Relaxed crystal structures

Mg2AlAsN4 (P1), relaxed in r2SCAN:
{"group": "P1", "cell": {"a": 6.431, "b": 5.583, "c": 5.145, "alpha": 90.01, "beta": 90.07, "gamma": 89.88}, "sites": [["Al", "1a", 0.25, 0.167, 0], ["Al", "1a", 0.4988, 0.6459, 0.0016], ["Mg", "1a", 0.7486, 0.158, 0.0074], ["Mg", "1a", 0.2543, 0.8248, 0.51], ["Mg", "1a", 0.7445, 0.8186, 0.5088], ["Mg", "1a", -0.0007, 0.3325, 0.5079], ["As", "1a", 0.0007, 0.6566, -0.0125], ["As", "1a", 0.4973, 0.3226, 0.5115], ["N", "1a", 0.2734, 0.1707, 0.635], ["N", "1a", 0.7247, 0.1692, 0.6016], ["N", "1a", 0.2425, 0.8293, 0.0991], ["N", "1a", 0.7579, 0.7916, 0.1049], ["N", "1a", 0.0164, 0.3491, 0.1007], ["N", "1a", 0.4973, 0.6207, 0.6372], ["N", "1a", 0.0015, 0.6696, 0.6496], ["N", "1a", 0.4799, 0.3319, 0.1514]]}
